Relaxed structures: I4/mmm In(101) on P42/mnm Ti2N(111)

7 cells of In(101) on 2 of Ti2N(111), with [10-1] along [01-1]; the film is strained by +0.7% and −4.1% in the plane and +3.1% along its normal. The learned potential PET-MAD placed the film on the substrate, for up to three pairs of terminations. DFT then relaxed up to 6 Å on each side of the interface, with the rest of the substrate held and the rest of the film rigid, and the same atoms of each slab alone.

The interface (In35N24Ti48), relaxed in r2SCAN+rVV10:
107
Lattice="5.7861 0 0 2.6261 11.1323 0 0 0 40.32" pbc="T T F"
N 6.295 3.985 7.339
N 4.715 9.551 7.339
Ti 5.033 0.563 8.139
N 3.46 1.754 8.056
Ti 3.453 6.129 8.139
N 1.88 7.32 8.056
Ti 2.226 0.092 8.275
Ti 4.722 3.398 8.276
Ti 6.432 5.658 8.275
Ti 3.142 8.964 8.276
Ti 1.82 2.997 8.352
Ti 6.026 8.563 8.352
N 4.766 5.144 9.343
N 3.186 10.71 9.343
Ti 3.495 1.729 10.269
Ti 1.916 7.296 10.269
N 1.834 2.984 10.437
N 6.04 8.55 10.437
Ti 0.589 1.337 10.455
Ti 3.078 4.633 10.455
Ti 4.795 6.904 10.455
Ti 7.285 10.199 10.455
Ti 5.988 4.221 10.724
Ti 4.408 9.787 10.724
N 4.741 0.792 11.62
N 3.161 6.358 11.62
Ti 1.912 2.927 12.537
Ti 6.119 8.493 12.537
Ti 3.095 0.255 12.75
Ti 4.806 2.52 12.75
N 6.053 4.17 12.75
Ti 1.515 5.822 12.75
Ti 3.225 8.086 12.75
N 4.473 9.737 12.75
Ti 4.407 5.414 12.963
Ti 2.828 10.98 12.963
N 3.16 1.984 13.892
N 7.366 7.551 13.892
Ti 6.119 4.121 14.821
Ti 4.538 9.687 14.821
Ti 1.519 1.446 15.014
Ti 3.228 3.703 15.022
N 4.471 5.363 15.032
Ti 5.723 7.014 15.016
Ti 7.435 9.271 15.025
N 2.893 10.928 15.037
Ti 4.41 1.035 15.24
Ti 2.828 6.604 15.238
N 1.574 3.179 16.156
N 5.781 8.748 16.161
Ti 4.543 5.32 17.107
Ti 2.976 10.884 17.119
N 4.49 0.981 17.291
Ti 5.708 2.663 17.316
Ti 1.629 4.897 17.334
N 2.899 6.544 17.287
Ti 4.136 8.22 17.326
Ti 5.85 10.465 17.34
Ti 2.821 2.217 17.477
Ti 7.032 7.788 17.478
N 5.769 4.369 18.465
N 4.216 9.928 18.476
Ti 4.556 1.001 19.321
Ti 2.933 6.512 19.316
Ti 4.093 3.782 19.517
Ti 5.906 6.109 19.546
Ti 2.545 9.337 19.521
Ti 1.742 0.542 19.569
N 2.894 2.184 19.575
N 7.1 7.738 19.572
Ti 1.238 3.345 19.759
Ti 5.475 8.951 19.797
In 2.387 4.891 21.823
In 4.271 7.245 21.788
In 6.632 10.775 21.753
In 6.011 1.716 21.883
In 3.849 10.115 22.142
In 5.308 4.478 22.166
In 7.154 7.836 22.222
In 4.298 0.029 24.734
In 1.49 1.593 24.73
In 4.399 3.144 24.807
In 1.514 4.747 24.809
In 4.273 6.343 24.767
In 4.027 9.521 25.022
In 7.006 7.939 25.153
In 0.222 0.028 27.708
In 3.077 1.618 27.708
In 5.932 3.209 27.708
In 3.001 4.799 27.708
In 5.855 6.389 27.708
In 2.924 7.98 27.708
In 5.779 9.57 27.708
In 2.111 0.046 30.421
In 4.965 1.636 30.421
In 2.034 3.226 30.421
In 4.889 4.817 30.421
In 1.958 6.407 30.421
In 4.813 7.997 30.421
In 7.668 9.588 30.421
In 3.986 0.034 33.172
In 1.055 1.625 33.172
In 3.91 3.215 33.172
In 6.765 4.805 33.172
In 3.834 6.395 33.172
In 6.689 7.986 33.172
In 3.757 9.576 33.172

The strained slab of I4/mmm In(101) alone (In35), relaxed in r2SCAN+rVV10:
35
Lattice="5.7861 0 0 2.6261 11.1323 0 0 0 24" pbc="T T F"
In 2.365 0.071 6.337
In 5.22 1.661 6.338
In 2.289 3.251 6.336
In 5.145 4.842 6.336
In 2.213 6.432 6.336
In 5.067 8.023 6.334
In 7.921 9.613 6.337
In 4.253 0.059 9.178
In 1.321 1.65 9.177
In 4.177 3.241 9.176
In 1.247 4.83 9.176
In 4.103 6.422 9.175
In 6.957 8.011 9.175
In 4.026 9.601 9.175
In 0.256 0.066 12.001
In 3.111 1.656 12.001
In 5.966 3.246 12.001
In 3.035 4.837 12.001
In 5.89 6.427 12.001
In 2.959 8.017 12.001
In 5.814 9.608 12.001
In 2.145 0.083 14.713
In 5 1.674 14.713
In 2.069 3.264 14.713
In 4.924 4.854 14.713
In 1.993 6.445 14.713
In 4.848 8.035 14.713
In 7.702 9.625 14.713
In 4.021 0.072 17.465
In 1.09 1.662 17.465
In 3.945 3.252 17.465
In 6.799 4.843 17.465
In 3.868 6.433 17.465
In 6.723 8.024 17.465
In 3.792 9.614 17.465

The interface (In35N24Ti48), relaxed in r2SCAN+rVV10:
107
Lattice="5.7861 0 0 2.6261 11.1323 0 0 0 38.4" pbc="T T F"
Ti 5.054 0.558 6.649
N 3.424 1.782 6.596
Ti 3.474 6.124 6.649
N 1.844 7.348 6.596
Ti 2.204 0.171 6.847
Ti 4.633 3.404 6.84
Ti 6.41 5.737 6.847
Ti 3.053 8.97 6.84
Ti 1.793 3.01 6.976
Ti 5.999 8.577 6.976
N 4.751 5.155 7.885
N 3.171 10.721 7.885
Ti 3.492 1.736 8.828
Ti 1.912 7.302 8.828
Ti 0.593 1.324 9.019
N 1.827 2.99 9.009
Ti 3.09 4.635 9.015
Ti 4.799 6.89 9.019
N 6.033 8.556 9.009
Ti 7.296 10.201 9.015
Ti 5.983 4.22 9.231
Ti 4.403 9.786 9.231
N 4.739 0.792 10.171
N 3.159 6.358 10.171
Ti 1.914 2.926 11.08
Ti 6.121 8.492 11.08
Ti 3.095 0.255 11.298
Ti 4.806 2.52 11.298
N 6.053 4.17 11.298
Ti 1.515 5.822 11.298
Ti 3.225 8.086 11.298
N 4.473 9.737 11.298
Ti 4.407 5.414 11.511
Ti 2.828 10.98 11.511
N 3.16 1.984 12.44
N 7.366 7.551 12.44
Ti 6.119 4.121 13.37
Ti 4.538 9.687 13.37
Ti 1.514 1.449 13.582
Ti 3.225 3.713 13.582
N 4.473 5.364 13.582
Ti 5.721 7.015 13.582
Ti 7.431 9.28 13.582
N 2.893 10.931 13.582
Ti 4.404 1.04 13.792
Ti 2.825 6.609 13.798
N 1.571 3.186 14.713
N 5.776 8.75 14.715
Ti 4.552 5.312 15.643
Ti 2.964 10.882 15.636
N 4.473 0.986 15.858
Ti 5.717 2.653 15.873
Ti 1.647 4.899 15.881
N 2.904 6.551 15.877
Ti 4.131 8.222 15.87
Ti 5.837 10.465 15.878
Ti 2.821 2.228 16.04
Ti 7.026 7.791 16.04
N 5.778 4.377 17.043
N 4.175 9.953 17.039
Ti 4.491 0.959 17.902
Ti 2.961 6.571 17.933
N 2.879 2.184 18.097
N 7.082 7.762 18.09
Ti 2.516 9.425 18.149
Ti 1.633 0.524 18.209
Ti 4.13 3.817 18.159
Ti 5.884 6.081 18.188
Ti 1.287 3.361 18.271
Ti 5.456 8.918 18.265
N 5.72 0.014 19.087
N 4.197 5.594 19.078
In 5.68 2.006 20.433
In 2.059 5.162 20.383
In 6.144 10.681 20.437
In 3.827 8.424 20.612
In 2.753 2.336 20.969
In 6.754 7.832 21.003
In 4.965 5.016 21.18
In 0.236 0.895 23.247
In 2.89 5.719 23.5
In 5.785 10.508 23.503
In 2.979 8.934 23.57
In 6.014 4.01 23.819
In 5.77 7.309 23.807
In 3.158 2.517 23.899
In 4.432 0.985 26.475
In 1.501 2.575 26.475
In 4.356 4.165 26.475
In 1.425 5.756 26.475
In 4.28 7.346 26.475
In 7.135 8.936 26.475
In 4.204 10.527 26.475
In 2.544 0.967 29.187
In 5.399 2.557 29.187
In 2.467 4.148 29.187
In 5.322 5.738 29.187
In 2.391 7.328 29.187
In 5.246 8.919 29.187
In 8.101 10.509 29.187
In 0.668 0.978 31.939
In 3.523 2.569 31.939
In 6.378 4.159 31.939
In 3.447 5.75 31.939
In 6.302 7.34 31.939
In 3.37 8.93 31.939
In 6.225 10.521 31.939
